Relaxed point defects in As2O3 (Fd-3m)

Each is one defect in a periodic cell, named by the atoms that it adds and removes. Nearby atoms may have rearranged, and its site needn't be the most stable one. Unless it was free, the lattice is the bulk crystal's, which may come from another functional.

Br in place of one O atom (As32BrO47, charge +1), loosely relaxed in r2SCAN+rVV10:
80
Lattice="0 10.9246 0 -10.9246 0 0 0 0 10.9246" pbc="T T T"
As -2.931 5.74 0.144
As -10.776 2.525 0.201
As -5.236 8.04 0.294
O -6.71 4.237 0.428
O -1.406 9.622 0.636
O -9.613 3.323 1.349
O -4.059 4.894 1.268
Br -7.117 1.36 1.36
O -0.598 1.367 1.36
O -6.009 6.822 1.369
O -2.124 6.827 1.365
O -9.619 10.33 1.37
O -4.062 8.756 1.468
O -1.399 4.034 2.09
O -6.708 9.408 2.305
As -5.23 5.608 2.445
As -10.779 0.207 2.52
As -2.929 7.913 2.588
As -8.765 2.826 2.823
As -2.562 2.881 2.877
As -0.286 5.221 2.853
As -7.916 8.315 3.046
As -5.536 10.525 3.125
O -9.616 1.354 3.321
O -4.068 6.708 3.291
O -1.401 2.094 4.031
O -10.359 3.957 3.957
O -3.331 4.027 4.023
O -1.376 5.95 4.053
O -6.71 0.425 4.234
O -6.82 7.488 4.223
O -8.717 9.501 4.15
O -4.814 9.356 4.3
O -4.06 1.265 4.897
O -9.6 6.817 4.892
As -0.287 2.853 5.22
As -2.567 5.184 5.181
As -7.919 10.614 5.329
As -5.688 8.245 5.415
As -5.23 2.445 5.608
As -2.932 0.142 5.742
As -8.438 5.68 5.682
As -10.741 7.976 5.677
O -1.376 4.056 5.945
O -6.822 9.441 6.16
O -4.067 3.293 6.707
O -6.01 1.37 6.822
O -2.124 1.364 6.828
O -9.6 4.889 6.819
O -7.672 6.832 6.833
O -0.607 6.824 6.825
O -9.606 8.767 6.838
O -4.074 10.364 6.943
O -6.817 4.223 7.497
O -1.385 9.597 7.705
As -2.93 2.589 7.912
As -5.237 0.293 8.038
As -10.741 5.677 7.976
As -8.447 7.982 7.981
As -5.685 5.419 8.246
As -7.917 3.046 8.318
As -0.294 10.8 8.43
As -2.574 8.471 8.473
O -4.064 1.469 8.753
O -9.607 6.839 8.766
O -6.709 2.307 9.414
O -4.815 4.302 9.357
O -6.82 6.167 9.441
O -8.717 4.153 9.501
O -1.408 0.637 9.617
O -1.385 7.704 9.6
O -3.339 9.628 9.627
O -10.369 9.696 9.693
O -9.618 1.375 10.323
O -4.072 6.943 10.369
As -5.536 3.127 10.529
As -7.916 5.331 10.613
As -0.294 8.434 10.798
As -8.77 10.825 10.821
As -2.568 10.774 10.772

Br in place of one O atom (As32BrO47, charge -1), loosely relaxed in r2SCAN+rVV10:
80
Lattice="0 10.9246 0 -10.9246 0 0 0 0 10.9246" pbc="T T T"
As -2.949 5.795 0.142
As -10.709 2.546 0.194
As -8.433 0.353 0.319
O -6.741 4.185 0.436
As -5.272 8.078 0.385
Br -5.449 0.541 0.546
O -1.317 9.579 0.639
O -4.073 4.902 1.244
O -9.463 3.249 1.295
O -0.529 1.377 1.375
O -6.034 6.8 1.428
O -2.147 6.815 1.399
O -9.583 10.312 1.379
O -4.089 8.721 1.592
As -8.258 2.177 2.15
O -1.295 4.051 2.115
O -6.705 9.394 2.389
As -10.686 0.199 2.534
As -5.242 5.553 2.452
As -2.937 7.842 2.66
As -2.419 2.844 2.849
As -0.202 5.228 2.935
As -7.955 8.326 3.078
O -9.447 1.312 3.228
As -5.455 10.448 3.214
O -4.093 6.634 3.339
O -3.289 3.965 3.97
O -1.424 5.968 4.045
O -1.291 2.113 4.053
O -10.35 4.115 4.115
O -6.726 0.434 4.177
O -8.763 9.523 4.164
O -6.929 7.475 4.308
O -4.877 9.237 4.459
O -4.065 1.232 4.91
O -9.722 6.852 4.927
As -2.605 5.145 5.148
As -0.2 2.935 5.229
As -7.971 10.696 5.286
As -5.237 2.442 5.551
As -5.843 8.219 5.553
As -8.562 5.705 5.709
As -10.88 7.995 5.7
As -2.947 0.129 5.807
O -1.422 4.044 5.967
O -6.94 9.51 6.19
O -4.091 3.331 6.634
O -6.036 1.422 6.798
O -2.148 1.388 6.829
O -0.741 6.84 6.844
O -9.722 4.922 6.857
O -7.837 6.878 6.881
O -9.749 8.792 6.852
O -4.117 10.408 7.009
O -6.926 4.306 7.482
O -1.461 9.613 7.69
As -2.942 2.652 7.848
As -10.879 5.698 8.001
As -8.611 8.036 8.033
As -5.279 0.38 8.078
As -5.839 5.552 8.222
As -7.962 3.082 8.326
As -0.239 10.734 8.425
As -2.634 8.521 8.537
O -4.099 1.589 8.723
O -9.748 6.856 8.793
O -4.881 4.455 9.246
O -6.722 2.387 9.404
O -8.769 4.178 9.515
O -6.936 6.199 9.508
O -10.396 9.547 9.547
O -1.33 0.626 9.593
O -1.453 7.679 9.625
O -3.307 9.697 9.712
O -9.606 1.401 10.291
O -4.112 7 10.42
As -5.47 3.215 10.456
As -7.978 5.299 10.689
As -0.225 8.419 10.737
As -2.427 10.816 10.838

Br in place of one O atom (As32BrO47, atomic moments summing to 0.7 μB), loosely relaxed in r2SCAN+rVV10:
80
Lattice="0 10.9246 0 -10.9246 0 0 0 0 10.9246" pbc="T T T"
Br -5.737 0.166 0.17
As -10.724 2.561 0.217
As -2.923 5.718 0.179
As -5.297 7.931 0.348
As -8.379 0.544 0.518
O -6.782 4.12 0.477
O -1.341 9.605 0.638
O -4.056 4.842 1.288
O -0.52 1.372 1.372
O -9.535 3.319 1.363
O -2.145 6.798 1.399
O -9.508 10.386 1.409
O -6.037 6.706 1.456
O -4.132 8.669 1.53
O -1.29 4.053 2.119
As -8.364 2.36 2.341
O -6.756 9.381 2.363
As -5.206 5.512 2.509
As -10.707 0.216 2.551
As -2.955 7.852 2.622
As -2.435 2.874 2.875
As -0.193 5.239 2.938
As -7.98 8.312 3.103
As -5.527 10.482 3.139
O -9.524 1.372 3.303
O -4.079 6.643 3.354
O -3.268 4.003 4.004
O -6.775 0.478 4.108
O -1.288 2.122 4.052
O -10.335 4.11 4.107
O -1.394 5.985 4.055
O -8.781 9.54 4.166
O -6.91 7.504 4.316
O -4.886 9.328 4.364
O -4.057 1.28 4.84
O -9.673 6.872 4.948
As -0.191 2.942 5.237
As -2.561 5.181 5.181
As -7.978 10.722 5.271
As -5.207 2.501 5.51
As -5.802 8.29 5.507
As -2.931 0.169 5.72
As -8.516 5.73 5.735
As -10.834 8.011 5.721
O -1.394 4.057 5.981
O -6.905 9.566 6.151
O -4.08 3.341 6.643
O -6.041 1.451 6.706
O -2.152 1.386 6.803
O -9.673 4.941 6.88
O -7.775 6.901 6.904
O -0.701 6.855 6.861
O -9.708 8.815 6.878
O -4.105 10.399 6.89
O -6.909 4.312 7.508
O -1.433 9.61 7.684
As -5.306 0.341 7.932
As -2.963 2.608 7.857
As -10.834 5.718 8.019
As -8.57 8.05 8.05
As -7.988 3.108 8.316
As -5.799 5.506 8.288
As -0.241 10.735 8.436
As -2.588 8.481 8.498
O -4.143 1.521 8.675
O -9.707 6.878 8.821
O -4.888 4.362 9.33
O -6.77 2.365 9.396
O -8.786 4.179 9.541
O -1.35 0.623 9.612
O -6.898 6.158 9.564
O -1.425 7.675 9.625
O -10.385 9.577 9.578
O -3.311 9.645 9.659
O -9.529 1.426 10.374
O -4.097 6.885 10.41
As -5.534 3.145 10.487
As -7.979 5.286 10.719
As -0.229 8.434 10.743
As -2.483 10.774 10.789

Br in place of one O atom (As32BrO47, charge +1), loosely relaxed in HSE06:
80
Lattice="0 10.9246 0 -10.9246 0 0 0 0 10.9246" pbc="T T T"
As -10.765 2.518 0.21
As -2.936 5.746 0.155
As -5.232 8.035 0.292
O -6.717 4.236 0.411
O -1.398 9.616 0.617
O -4.064 4.905 1.271
Br -7.148 1.36 1.36
O -0.581 1.365 1.363
O -9.607 3.314 1.351
O -5.999 6.825 1.368
O -2.135 6.828 1.365
O -9.612 10.337 1.373
O -4.066 8.747 1.463
O -1.391 4.042 2.108
O -6.716 9.413 2.319
As -5.229 5.616 2.444
As -10.767 0.211 2.515
As -2.935 7.908 2.576
As -8.755 2.806 2.803
As -2.547 2.895 2.892
As -0.272 5.215 2.864
As -7.918 8.319 3.05
As -5.545 10.525 3.128
O -9.609 1.353 3.311
O -4.073 6.716 3.282
O -1.391 2.11 4.037
O -10.356 3.957 3.954
O -3.314 4.035 4.032
O -1.366 5.942 4.057
O -8.711 9.505 4.148
O -6.718 0.412 4.235
O -6.829 7.499 4.222
O -4.842 9.355 4.301
O -4.065 1.27 4.905
O -9.606 6.816 4.903
As -0.273 2.866 5.21
As -2.553 5.183 5.182
As -7.92 10.608 5.33
As -5.707 8.247 5.414
As -5.229 2.444 5.615
As -2.937 0.154 5.744
As -8.448 5.681 5.681
As -10.741 7.97 5.684
O -1.366 4.057 5.939
O -6.831 9.44 6.156
O -4.073 3.282 6.714
O -6.001 1.368 6.824
O -2.136 1.364 6.826
O -9.606 4.902 6.816
O -7.692 6.83 6.83
O -0.607 6.826 6.826
O -9.611 8.754 6.84
O -4.077 10.375 6.935
O -6.829 4.223 7.499
O -1.375 9.596 7.711
As -2.936 2.575 7.906
As -5.234 0.29 8.033
As -10.742 5.685 7.969
As -8.453 7.978 7.978
As -5.707 5.413 8.249
As -7.917 3.051 8.32
As -0.281 10.788 8.439
As -2.562 8.471 8.47
O -4.068 1.461 8.745
O -9.611 6.84 8.754
O -6.716 2.319 9.414
O -4.84 4.302 9.356
O -6.83 6.157 9.441
O -8.709 4.15 9.506
O -1.398 0.621 9.613
O -1.375 7.713 9.595
O -3.322 9.621 9.62
O -10.364 9.696 9.694
O -9.61 1.373 10.338
O -4.076 6.936 10.376
As -5.545 3.128 10.524
As -7.921 5.333 10.61
As -0.281 8.441 10.786
As -8.76 10.844 10.845
As -2.554 10.762 10.758

Br in place of one O atom (As32BrO47, atomic moments summing to 0.7 μB), loosely relaxed in HSE06:
80
Lattice="0 10.9246 0 -10.9246 0 0 0 0 10.9246" pbc="T T T"
Br -5.796 0.137 0.143
As -10.736 2.558 0.226
As -2.926 5.71 0.191
As -5.28 7.93 0.343
As -8.406 0.553 0.529
O -6.795 4.108 0.468
O -1.347 9.594 0.604
O -4.056 4.847 1.301
O -0.53 1.376 1.375
O -9.551 3.307 1.366
O -2.159 6.799 1.398
O -9.53 10.399 1.411
O -6.022 6.717 1.451
O -4.12 8.668 1.516
O -1.305 4.07 2.154
As -8.391 2.358 2.346
O -6.782 9.394 2.374
As -10.723 0.224 2.548
As -5.204 5.527 2.508
As -2.957 7.859 2.613
As -2.443 2.898 2.905
As -0.204 5.245 2.962
As -7.987 8.318 3.114
As -5.557 10.49 3.127
O -9.543 1.369 3.297
O -4.084 6.661 3.336
O -3.265 4.024 4.032
O -6.791 0.467 4.107
O -1.301 2.148 4.077
O -10.347 4.116 4.119
O -1.389 5.993 4.084
O -8.778 9.54 4.177
O -6.901 7.526 4.31
O -4.897 9.346 4.34
O -4.055 1.295 4.853
O -9.655 6.868 4.947
As -0.199 2.958 5.249
As -2.553 5.194 5.201
As -7.976 10.714 5.278
As -5.203 2.503 5.53
As -5.789 8.304 5.488
As -2.928 0.185 5.718
As -8.498 5.73 5.728
As -10.814 8.004 5.716
O -1.387 4.077 5.997
O -6.894 9.563 6.142
O -6.024 1.447 6.72
O -4.084 3.33 6.666
O -2.16 1.391 6.806
O -9.653 4.947 6.868
O -7.765 6.895 6.894
O -0.669 6.85 6.854
O -9.685 8.795 6.867
O -4.098 10.414 6.876
O -6.899 4.309 7.528
O -1.415 9.594 7.673
As -5.285 0.338 7.934
As -2.959 2.605 7.865
As -10.81 5.715 8.008
As -8.55 8.039 8.037
As -7.991 3.117 8.318
As -5.787 5.487 8.304
As -0.238 10.722 8.429
As -2.568 8.466 8.475
O -4.125 1.51 8.672
O -9.683 6.869 8.796
O -4.9 4.336 9.348
O -6.791 2.372 9.399
O -8.778 4.185 9.539
O -1.353 0.6 9.594
O -6.891 6.144 9.563
O -1.41 7.671 9.6
O -10.388 9.571 9.567
O -3.294 9.623 9.631
O -9.544 1.429 10.385
O -4.093 6.871 10.42
As -5.562 3.124 10.492
As -7.975 5.283 10.714
As -0.232 8.433 10.723
As -2.486 10.754 10.759

Br in place of one O atom (As32BrO47, charge -1), relaxed in HSE06:
80
Lattice="0 10.9246 0 -10.9246 0 0 0 0 10.9246" pbc="T T T"
As -2.955 5.801 0.147
As -10.711 2.538 0.204
As -8.432 0.358 0.334
O -6.745 4.179 0.423
As -5.261 8.084 0.397
Br -5.462 0.534 0.539
O -1.321 9.576 0.613
O -4.073 4.913 1.245
O -9.469 3.235 1.299
O -0.529 1.376 1.378
O -6.022 6.809 1.429
O -2.153 6.817 1.395
O -9.586 10.327 1.381
O -4.077 8.715 1.597
As -8.271 2.164 2.142
O -1.3 4.056 2.134
As -5.235 5.566 2.449
O -6.716 9.394 2.403
As -10.692 0.203 2.53
As -2.93 7.839 2.654
As -2.419 2.856 2.865
As -0.205 5.226 2.942
As -7.954 8.326 3.09
O -9.453 1.307 3.218
As -5.475 10.452 3.208
O -4.086 6.64 3.325
O -3.275 3.975 3.983
O -1.295 2.128 4.061
O -10.358 4.112 4.111
O -1.412 5.963 4.054
O -6.735 0.424 4.176
O -8.755 9.523 4.168
O -6.926 7.487 4.312
O -4.895 9.253 4.453
O -4.069 1.237 4.92
O -9.723 6.848 4.925
As -0.2 2.941 5.227
As -2.586 5.149 5.155
As -7.969 10.689 5.286
As -5.846 8.231 5.549
As -5.232 2.442 5.568
As -8.565 5.708 5.704
As -10.879 7.984 5.694
As -2.954 0.139 5.811
O -1.409 4.05 5.966
O -6.94 9.512 6.189
O -4.086 3.32 6.644
O -6.024 1.425 6.809
O -2.156 1.387 6.828
O -9.719 4.926 6.847
O -0.732 6.832 6.834
O -9.754 8.776 6.842
O -7.847 6.874 6.871
O -4.118 10.427 7.01
O -6.924 4.312 7.488
O -1.453 9.605 7.693
As -2.935 2.648 7.848
As -10.874 5.694 7.985
As -8.618 8.026 8.017
As -5.267 0.392 8.085
As -5.843 5.547 8.234
As -7.96 3.095 8.326
As -0.241 10.723 8.429
As -2.622 8.516 8.53
O -4.086 1.591 8.718
O -9.749 6.847 8.771
O -4.898 4.447 9.258
O -6.728 2.403 9.401
O -8.759 4.179 9.517
O -6.937 6.194 9.511
O -10.395 9.545 9.543
O -1.334 0.606 9.589
O -1.444 7.683 9.612
O -3.297 9.683 9.701
O -9.604 1.399 10.318
O -4.115 7.003 10.434
As -5.485 3.207 10.457
As -7.973 5.294 10.685
As -0.228 8.422 10.721
As -2.434 10.802 10.821
